Relaxed structures: amorphous Si50B28La17Y5 oxynitride with 40% N

A learned potential made each cell by melting and quenching, and DFT then relaxed it at 0 K.

A cell of the glass, with its volume free (B11La7N24O36Si21Y2), relaxed in r2SCAN+rVV10:
101
Lattice="11.0052 0 0 0 11.0052 0 0 0 11.0052" pbc="T T T"
La 10.954 2.544 0.179
N 2.728 5.387 0.388
O 9.081 6.937 0.5
Y 6.687 3.67 0.783
O 8.781 4.296 0.786
B 2.972 6.773 0.836
O 0.956 10.389 0.803
O 3.285 10.049 0.883
Si 8.178 10.522 0.945
Si 3.509 3.983 1.083
O 6.7 11.004 1.282
O 9.266 0.722 1.432
N 2.314 2.907 1.644
B 2.078 10.354 1.567
O 8.633 9.158 1.767
N 4.898 4.468 2.039
O 3.493 7.097 2.037
Si 9.093 7.627 1.961
La 4.789 0.32 2.327
O 10.62 7.322 2.416
O 0.216 2.016 2.67
N 6.342 2.477 2.696
B 1.686 2.517 2.843
O 2.284 10.751 2.823
Si 9.9 1.026 2.927
B 5.263 3.423 2.996
O 8.052 6.783 2.989
La 5.19 6.849 3.297
O 5.299 9.323 3.427
O 8.758 1.835 3.768
O 10.316 10.758 3.761
Si 0.114 6.791 3.865
Si 7.165 1.688 4.007
O 1.318 5.643 3.985
B 8.507 6.01 4.121
O 6.571 0.143 4.221
N 2.129 2.36 4.204
N 4.588 3.223 4.243
O 0.757 8.181 4.487
B 6.125 9.753 4.463
O 7.507 5.169 4.675
N 9.788 6.104 4.654
B 3.393 2.559 4.75
La 1.136 0.288 4.876
O 3.735 6.041 5.077
B 5.264 2.592 5.369
Si 2.205 5.581 5.363
N 6.74 2.509 5.468
N 6.37 8.9 5.547
Si 7.156 4.11 5.938
N 4.124 1.951 5.97
Si 0.938 8.291 6.105
O 2.08 9.475 6.272
N 1.509 6.75 6.46
O 5.829 4.646 6.614
N 1.873 4.53 6.831
La 5.229 6.722 6.943
Si 7.347 8.827 6.902
La 9.865 6.158 7.047
O 7.843 7.247 7.044
N 10.556 8.549 6.955
N 10.717 0.157 7.057
O 8.32 4.094 7.123
B 9.97 9.862 7.067
N 8.541 9.892 7.374
O 3.992 10.609 7.411
Si 3.828 1.212 7.463
B 1.743 5.815 7.522
N 2.146 1.661 7.715
Si 2.779 9.621 7.78
O 3.288 8.133 8.032
Si 2.253 3.365 8.103
Si 0.852 0.578 8.268
O 6.346 8.734 8.307
O 3.827 3.854 8.398
La 8.627 0.902 8.552
O 4.907 1.623 8.635
Si 8.145 4.109 8.851
N 1.849 6.151 8.914
N 1.751 10.209 8.949
O 9.234 2.983 9.344
Si 5.008 3.146 9.274
N 8.821 5.622 9.299
N 4.843 6.671 9.31
Si 3.21 7.113 9.349
N 6.631 3.581 9.424
N 1.382 3.55 9.525
Y 8.649 8.289 9.553
N 10.916 0.699 9.713
Si 5.691 8.096 9.718
O 10.624 8.845 10.119
Si 1.5 5.069 10.209
O 4.682 9.307 10.232
Si 0.529 10.138 10.22
O 8.334 10.4 10.347
N 2.813 7.849 10.846
O 6.869 7.917 10.757
O 4.471 3.159 10.874
Si 9.426 5.473 10.875
O 0.048 5.255 10.98
B 3.577 9.063 10.987

A cell of the glass, with its volume free (B12La7N23O35Si19Y2), relaxed in r2SCAN+rVV10:
98
Lattice="10.7918 0 0 0 10.7918 0 0 0 10.7918" pbc="T T T"
B 2.309 1.237 0.18
La 6.764 9.132 0.226
Si 7.306 1.773 0.258
N 2.641 2.626 0.255
N 8.354 0.447 0.403
N 5.711 1.101 0.455
B 1.007 10.061 0.485
Si 6.929 4.636 0.592
O 8.309 5.569 0.688
B 3.217 9.968 0.696
Si 9.442 6.744 0.822
N 2.047 9.154 0.833
O 0.103 6.022 0.855
N 1.166 0.711 0.958
N 7.565 3.187 1.158
O 5.846 5.608 1.296
Si 4.256 5.912 1.331
La 9.961 3.672 1.438
B 4.812 0.714 1.49
N 4.358 10.058 1.608
Si 3.154 2.968 1.795
O 3.675 4.486 1.879
O 9.439 7.792 2.045
Y 1.44 7.445 2.093
N 3.728 7.218 2.204
O 4.224 1.696 2.348
N 6.332 8.392 2.335
Si 1.053 1.214 2.628
Si 4.695 8.577 2.55
N 10.227 1.631 2.897
N 1.845 2.792 2.909
B 9.277 0.78 3.192
O 9.64 4.901 3.254
N 8.396 10.693 3.638
O 1.698 0.179 3.696
La 7.962 8.15 3.851
O 4.037 8.988 4.051
O 1.789 8.109 4.158
B 7.303 0.295 4.428
Si 1.816 3.433 4.512
O 2.752 4.76 4.646
B 3.083 8.044 4.566
La 4.173 0.49 4.73
O 7.008 1.62 4.823
Si 9.739 4.662 4.844
O 6.451 10.107 4.873
O 0.356 3.845 5.062
O 8.549 3.675 5.361
O 7 6.095 5.358
O 2.438 2.252 5.522
Y 0.931 10.106 5.542
O 10.052 8.843 5.647
N 9.526 6.133 5.726
N 3.575 7.232 5.658
Si 7.635 2.556 6.024
Si 2.989 5.676 5.981
B 8.114 6.471 6.008
O 2.82 9.639 6.535
O 1.5 6.051 6.607
Si 9.776 7.593 6.643
O 5.171 0.9 6.664
N 0.55 1.234 6.725
B 1.603 2.187 6.741
O 8.645 1.547 6.907
N 8.074 7.654 6.916
O 4.017 5.026 7.042
Si 3.612 8.309 7.05
N 6.393 2.987 7.164
O 5.192 8.532 7.242
La 6.935 9.99 7.265
B 5.361 1.978 7.497
La 6.014 6.253 7.545
Si 10.099 1.888 7.654
N 1.813 3.235 7.675
O 10.219 3.52 7.948
B 0.716 3.975 8.135
Si 1.372 6.611 8.133
N 0.025 7.726 8.084
O 7.86 4.908 8.19
N 2.941 7.391 8.499
N 4.702 2.049 8.745
Si 7.07 3.612 8.668
O 0.998 5.187 8.9
O 8.897 9.744 8.867
O 10.1 1.329 9.186
La 3.425 3.95 9.21
O 5.703 10.312 9.204
Si 10.019 8.576 9.354
O 7.534 2.269 9.458
B 3.874 7.126 9.653
Si 4.781 0.74 9.77
O 5.141 7.553 9.765
O 6.137 4.393 9.887
Si 9.491 0.122 10.048
O 9.071 7.581 10.237
N 3.246 0.248 10.446
N 10.716 9.737 10.415
O 3.49 6.1 10.601

A cell of the glass, with its volume free (B11La7N24O36Si21Y2), relaxed in r2SCAN+rVV10:
101
Lattice="10.9932 0 0 0 10.9932 0 0 0 10.9932" pbc="T T T"
Si 7.881 2.439 0.134
N 10.841 7.841 0.207
B 9.085 10.872 0.183
Si 0.623 2.633 0.402
O 10.842 4.082 0.495
Y 4.59 1.948 0.566
N 8.716 5.76 0.625
O 5.696 0.162 0.695
B 10.62 9.031 0.685
Si 5.114 9.675 0.705
N 8.828 1.189 0.83
N 2.24 2.967 0.771
Si 2.718 4.567 1.059
N 6.134 6.528 1.139
N 10.077 10.219 1.091
N 6.916 3.409 1.21
Si 7.284 5.258 1.365
O 3.118 0.675 1.563
N 0.418 1.656 1.822
Si 10.048 0.686 2.014
O 4.039 4.075 1.97
Si 2.136 1.78 2.162
O 1.736 5.328 2.193
N 4.895 8.945 2.275
O 3.866 6.539 2.388
La 10.324 6.519 2.385
Si 5.308 7.264 2.463
O 1.584 7.913 2.576
Si 6.933 3.344 2.998
Si 2.417 6.606 3.006
N 7.411 4.986 3.063
O 8.578 7.694 3.307
O 9.742 0.437 3.595
Si 3.787 3.579 3.564
O 4.791 0.264 3.745
N 2.594 2.397 3.676
O 5.4 3.168 3.734
Si 4.239 9.775 3.671
N 7.736 2.192 3.806
N 5.957 6.812 3.973
N 10.766 8.615 4.044
O 2.581 9.783 4.005
B 6.979 5.84 4.135
O 10.648 4.875 4.171
B 9.292 8.395 4.168
Si 1.485 8.518 4.3
Si 8.985 1.496 4.639
B 10.493 3.694 4.568
O 3.496 4.697 4.687
N 2.222 6.935 4.686
O 4.816 8.994 5.006
N 10.225 2.551 5.194
La 5.914 1.323 5.269
O 7.521 5.533 5.417
B 10.571 9.067 5.424
Si 5.481 7.581 5.465
N 9.119 8.935 5.526
La 1.686 0.874 5.611
Si 3.115 5.906 5.776
O 8.248 0.795 5.92
N 0.881 9.287 6.004
N 6.988 7.809 6.217
N 4.527 6.56 6.41
B 7.662 6.562 6.368
B 8.052 8.776 6.463
O 3.71 0.597 6.655
N 2.313 5.229 7.175
La 9.016 4.07 7.331
B 1.69 4.049 7.359
O 8.503 6.334 7.408
B 4.63 0.196 7.59
N 1.06 2.915 7.558
N 0.478 0.228 7.738
O 8.098 9.33 7.695
Si 0.75 9.579 7.73
N 5.82 1.01 7.766
O 6.717 3.587 7.856
Y 8.104 0.392 8.162
O 9.572 2.029 8.206
O 4.571 9.955 8.213
O 10.78 8.397 8.319
Si 0.177 1.715 8.402
La 4.786 5.515 8.613
Si 5.965 2.406 8.701
O 2.074 9.221 8.677
O 3.757 7.488 9.196
Si 3.628 9.093 9.189
O 10.215 5.462 9.294
La 8.758 7.816 9.42
O 4.701 3.004 9.518
La 1.354 6.858 9.46
O 6.557 6.617 9.727
O 6.982 1.792 9.908
O 0.395 1.855 10.02
O 8.676 10.32 10.04
O 8.699 3.507 10.178
Si 9.617 4.765 10.631
O 2.867 5.394 10.694
O 3.775 9.614 10.72
B 6.222 7.254 10.889
O 6.153 8.637 10.889

A cell of the glass, with its volume free (B11La7N24O36Si21Y2), relaxed in r2SCAN+rVV10:
101
Lattice="11.0616 0 0 0 11.0616 0 0 0 11.0616" pbc="T T T"
O 3.886 0.887 0.149
N 1.506 4.897 0.097
N 2.656 9.249 0.185
O 6.679 1.075 0.54
Si 5.163 1.752 0.581
Si 10.096 10.409 0.624
Si 8.245 6.03 0.737
B 1.474 9.261 0.748
O 5.314 9.449 0.929
N 8.948 2.639 1.027
N 0.259 9.389 1.304
Si 7.998 1.345 1.515
N 4.451 5.986 1.588
Si 1.234 4.878 1.747
O 8.734 7.253 1.67
O 7.467 5.069 1.808
N 9.098 0.047 1.891
La 2.45 1.434 2.202
N 4.863 2.244 2.202
O 10.754 5.19 2.192
La 6.29 7.948 2.317
O 1.85 6.319 2.436
O 1.829 3.572 2.483
Y 5.579 4.385 2.588
Si 3.438 6.386 2.847
La 10.707 7.501 2.856
B 5.769 1.447 2.982
N 7.232 1.744 3.059
La 9.304 3.743 3.094
B 8.664 10.351 3.065
N 7.44 9.76 3.349
O 3.806 7.893 3.449
O 5.282 0.364 3.618
N 0.815 0.555 3.98
O 9.707 10.378 4.112
B 10.481 0.668 4.192
N 3.578 5.256 4.222
O 5.905 5.888 4.228
O 2.834 10.239 4.151
B 1.445 10.365 4.224
O 0.776 9.168 4.502
Si 6.365 10.459 4.469
N 9.615 1.708 4.614
Si 7.884 1.617 4.726
Si 3.773 8.989 4.718
O 0.748 4.388 4.792
O 9.716 7.841 4.875
O 7.512 3.248 5.027
B 4.795 5.76 4.987
N 5.304 9.401 5.247
Si 2.314 4.714 5.265
Si 10.338 9.248 5.28
N 7.098 0.432 5.627
O 9.638 4.567 5.677
B 10.928 4.126 5.82
O 3.041 8.294 5.99
O 2.775 3.436 6.219
Si 8.223 3.951 6.339
O 1.961 5.95 6.257
N 4.644 6.08 6.398
N 10.472 9.994 6.733
O 7.272 5.156 6.751
Si 3.156 6.904 6.838
O 0.284 3.405 6.921
O 8.573 2.804 7.357
Si 1.818 2.98 7.464
Si 5.906 5.632 7.491
La 5.761 10.407 7.479
La 10.135 1.222 7.564
O 1.714 1.422 7.853
B 10.771 9.307 7.957
O 6.365 7.054 8.162
N 2.791 7.202 8.461
N 1.04 9.212 8.542
B 1.887 8.197 8.55
N 6.06 1.722 8.687
N 5.368 4.612 8.692
O 9.653 8.883 8.688
N 8.178 0.187 8.797
B 7.228 1.115 8.89
O 2.037 3.817 8.856
O 7.022 9.062 9.35
O 4.239 10.114 9.337
Si 6.116 3.295 9.391
Si 8.529 9.727 9.479
Y 2.217 0.152 9.692
Si 6.393 7.597 9.659
O 7.691 3.488 9.82
N 10.548 2.939 9.896
O 4.863 7.769 10.194
Si 1.116 3.547 10.26
La 3.675 5.565 10.296
N 10.696 0.33 10.439
B 0.059 1.669 10.565
Si 9.089 3.517 10.654
O 5.243 3.201 10.831
O 7.132 6.74 10.801
Si 4.294 9.275 10.769
O 9.276 5.148 10.929
N 1.422 1.989 10.961
O 8.885 9.507 11.022

A cell of the glass, with its volume free (B12La7N25O36Si21Y2), relaxed in r2SCAN+rVV10:
103
Lattice="11.1271 0 0 0 11.1271 0 0 0 11.1271" pbc="T T T"
N 8.331 3.771 0.13
O 1.281 3.518 0.223
N 6.141 5.649 0.241
O 8.093 7.711 0.511
N 2.752 1.642 0.728
N 9.548 1.577 0.726
O 8.713 10.007 0.688
B 3.681 0.717 0.843
N 10.252 5.568 0.848
O 1.813 5.697 0.963
Si 0.406 6.578 1.048
N 4.434 10.775 1.064
B 1.727 4.334 1.238
Si 7.048 6.666 1.256
B 8.644 8.73 1.291
Si 9.057 4.61 1.487
O 3.359 7.951 1.574
La 4.261 5.597 1.947
O 6.053 7.467 2.23
Si 9.926 1.794 2.378
O 2.332 3.956 2.379
N 7.863 5.515 2.381
O 0.466 7.498 2.379
N 9.652 3.491 2.681
N 9.017 8.43 2.656
O 0.28 1.368 2.762
Si 4.859 10.773 2.768
B 3.519 8.115 2.937
O 8.764 0.968 3.146
Y 2.272 1.947 3.14
N 6.434 10.353 3.173
N 4.399 1.169 3.328
N 5.732 3.711 3.269
Si 10.351 7.786 3.397
N 3.736 9.524 3.45
Si 6.843 4.883 3.682
N 3.535 6.968 3.788
Si 7.517 0.261 3.887
Si 9.567 4.341 4.112
O 10.266 5.937 4.093
Y 7.121 8.316 4.057
Si 5.313 2.335 4.156
N 6.125 6.116 4.616
B 3.076 9.743 4.613
O 8.089 4.36 4.809
O 10.754 8.326 4.816
N 6.771 1.538 4.855
O 8.347 10.307 4.874
B 0.055 5.405 5.114
Si 4.544 6.618 5.076
O 10.766 4.064 5.221
O 11.074 11.057 5.215
O 2.272 1.5 5.373
O 4.313 2.808 5.431
N 2.317 9.938 5.663
O 1.007 5.983 5.801
O 4.879 8.15 5.773
Si 9.584 10.815 5.822
Si 1.381 0.217 5.949
B 3.587 1.855 6.183
Si 7.652 1.898 6.229
O 7.816 7.73 6.199
O 4.109 5.699 6.352
O 4.342 0.648 6.486
N 9.091 1.152 6.475
La 0.81 8.23 6.772
La 6.674 5.312 6.94
O 9.675 9.646 6.978
B 5.209 8.355 7.055
Si 8.75 8.323 7.359
O 3.087 2.392 7.524
N 7.224 2.875 7.49
La 2.157 4.803 7.548
N 1.065 0.551 7.561
O 9.882 7.261 7.791
N 5.332 9.568 7.803
Si 4.794 0.029 7.892
O 5.686 7.34 7.954
O 0.018 4.029 8.296
Si 2.328 1.202 8.419
La 10.328 1.921 8.409
O 5.932 0.819 8.706
O 7.862 8.75 8.685
N 1.527 6.688 8.759
O 3.481 0.134 8.928
Si 6.278 8.606 8.937
Si 6.86 2.107 8.984
O 7.712 5.316 9.107
N 1.199 9.152 9.259
La 10.128 5.673 9.49
B 1.111 7.728 9.599
B 0.232 10.032 9.584
O 1.644 1.97 9.683
O 6.109 3.302 9.835
N 10.407 10.892 9.872
N 8.155 1.474 10.002
Si 6.992 4.584 10.41
O 5.682 8.633 10.383
O 0.44 7.521 10.842
La 3.544 9.085 10.76
Si 9.165 0.158 10.929
B 1.91 2.338 10.992
B 8.63 2.378 11.08

A cell of the glass, with its volume free (B12La7N23O35Si19Y2), relaxed in r2SCAN+rVV10:
98
Lattice="10.8858 0 0 0 10.8858 0 0 0 10.8858" pbc="T T T"
B 8.205 10.878 0.279
La 4.765 7.505 0.704
N 2.375 8.865 0.814
Si 8.965 7.492 0.959
N 3.932 2.918 1.231
O 7.325 7.53 1.21
La 10.682 1.138 1.388
O 9.861 3.563 1.356
O 3.946 0.477 1.493
O 7.884 0.521 1.483
O 9.26 5.968 1.461
O 5.493 9.597 1.538
B 3.218 1.66 1.666
O 4.895 5.458 1.796
O 1.912 1.607 1.906
N 9.511 8.591 2.143
B 5.054 10.794 2.056
B 2.266 8.349 2.158
Si 4.545 3.99 2.421
Si 10.078 4.857 2.368
Y 7.132 5.593 2.564
O 3.289 7.56 2.625
B 10.756 8.538 2.592
O 0.706 5.203 2.687
O 6.084 3.637 2.904
N 1.119 8.459 3.013
La 7.195 9.286 3.146
Y 7.478 2.028 3.155
N 5.722 0.406 3.275
O 9.624 1.138 3.518
N 8.957 4.706 3.611
O 4.053 2.022 3.685
O 3.382 4.15 3.67
B 4.687 0.884 4.153
La 1.946 6.27 4.176
O 6.52 6.89 4.155
B 3.142 2.881 4.315
Si 9.291 0.934 5.102
Si 9.482 5.235 5.134
O 8.423 10.344 5.073
N 10.591 6.501 5.276
N 5.664 9.096 5.292
N 4.182 0.319 5.385
N 8.057 2.064 5.429
N 2.325 2.459 5.359
Si 6.338 7.606 5.621
O 10.272 3.829 5.725
B 4.605 9.84 5.782
Si 2.574 0.863 6.002
O 5.457 3.992 6.023
O 7.937 7.937 5.989
N 1.647 10.208 6.009
N 10.508 0.73 6.239
N 8.138 4.861 6.197
B 0.227 10.319 6.193
Si 8.606 9.335 6.341
Si 8.783 3.247 6.374
Si 10.834 7.502 6.606
B 2.325 9.064 6.585
N 10.282 9.15 6.55
Si 6.548 4.958 6.727
N 5.887 6.556 6.936
N 1.689 7.774 6.887
N 3.738 9.275 6.887
La 4.864 2.459 7.499
La 0.873 3.354 7.456
O 2.267 5.171 7.49
N 2.647 1.368 7.644
O 7.914 9.98 7.72
O 9.297 2.726 7.806
O 10.125 6.822 7.905
Si 2.256 6.655 8.135
O 5.431 0.117 8.233
O 6.676 4.141 8.201
Si 4.309 9.698 8.384
Si 5.389 7.026 8.522
La 9.773 0.63 8.72
O 3.719 7.109 8.718
Si 6.69 10.055 8.809
N 5.641 8.713 8.952
Si 2.488 0.932 9.247
Si 10.521 6.378 9.438
O 1.259 6.779 9.431
N 3.095 10.18 9.518
N 10.338 4.748 9.704
O 0.997 1.067 9.807
Si 6.463 4.578 9.781
N 5.929 6.133 9.811
O 3.564 1.988 9.901
O 5.286 3.454 10.08
O 7.25 10.818 10.097
O 9.389 2.163 10.36
O 9.655 7.47 10.371
Si 9.36 3.762 10.604
O 7.734 4.223 10.747
B 2.682 9.541 10.669
B 4.269 2.827 10.76
O 9.449 10.442 10.841
